Relaxed crystal structures

MgAl2Te4 (R-3m), relaxed in HSE06+D3:
{"group": "R-3m", "cell": {"a": 4.153, "c": 41.132}, "sites": [["Mg", "3a", 0, 0, 0], ["Al", "6c", 0, 0, 0.2356], ["Te", "6c", 0, 0, 0.1263], ["Te", "6c", 0, 0, 0.2962]]}

CaGa2Te4 (R-3m), relaxed in HSE06+D3:
{"group": "R-3m", "cell": {"a": 4.219, "c": 42.259}, "sites": [["Ca", "3a", 0, 0, 0], ["Ga", "6c", 0, 0, 0.2322], ["Te", "6c", 0, 0, 0.1284], ["Te", "6c", 0, 0, 0.2911]]}

PbSc2Te4 (R-3m), relaxed in HSE06+D3:
{"group": "R-3m", "cell": {"a": 4.161, "c": 41.088}, "sites": [["Pb", "3a", 0, 0, 0], ["Sc", "6c", 0, 0, 0.4272], ["Te", "6c", 0, 0, 0.1298], ["Te", "6c", 0, 0, 0.2837]]}

MgIn2Te4 (R-3m), relaxed in HSE06+D3:
{"group": "R-3m", "cell": {"a": 4.312, "c": 42.124}, "sites": [["Mg", "3a", 0, 0, 0], ["In", "6c", 0, 0, 0.2353], ["Te", "6c", 0, 0, 0.1295], ["Te", "6c", 0, 0, 0.2989]]}

PbIn2Te4 (R-3m), relaxed in HSE06+D3:
{"group": "R-3m", "cell": {"a": 4.389, "c": 44.279}, "sites": [["Pb", "3a", 0, 0, 0], ["In", "6c", 0, 0, 0.2311], ["Te", "6c", 0, 0, 0.1312], ["Te", "6c", 0, 0, 0.2916]]}

MgGa2Te4 (R-3m), relaxed in HSE06+D3:
{"group": "R-3m", "cell": {"a": 4.158, "c": 40.818}, "sites": [["Mg", "3a", 0, 0, 0], ["Ga", "6c", 0, 0, 0.2351], ["Te", "6c", 0, 0, 0.1273], ["Te", "6c", 0, 0, 0.2965]]}

HgW2Te4 (R-3m), relaxed in HSE06+D3:
{"group": "R-3m", "cell": {"a": 3.439, "c": 49.262}, "sites": [["Hg", "3a", 0, 0, 0], ["W", "6c", 0, 0, 0.0984], ["Te", "6c", 0, 0, 0.1982], ["Te", "6c", 0, 0, 0.2718]]}

HgMo2Te4 (P-3m1), relaxed in HSE06+D3:
{"group": "P-3m1", "cell": {"a": 3.432, "c": 32.319}, "sites": [["Hg", "2d", "1/3", "2/3", 0.0404], ["Mo", "2d", "1/3", "2/3", 0.1883], ["Mo", "2d", "1/3", "2/3", 0.6039], ["Te", "2d", "1/3", "2/3", 0.8675], ["Te", "2d", "1/3", "2/3", 0.756], ["Te", "2d", "1/3", "2/3", 0.3404], ["Te", "2d", "1/3", "2/3", 0.4518]]}

HgMo2Te4 (P-3m1), relaxed in HSE06+D3:
{"group": "P-3m1", "cell": {"a": 3.432, "c": 16.397}, "sites": [["Hg", "1a", 0, 0, 0], ["Mo", "2d", "1/3", "2/3", 0.7045], ["Te", "2d", "1/3", "2/3", 0.1858], ["Te", "2d", "1/3", "2/3", 0.4054]]}
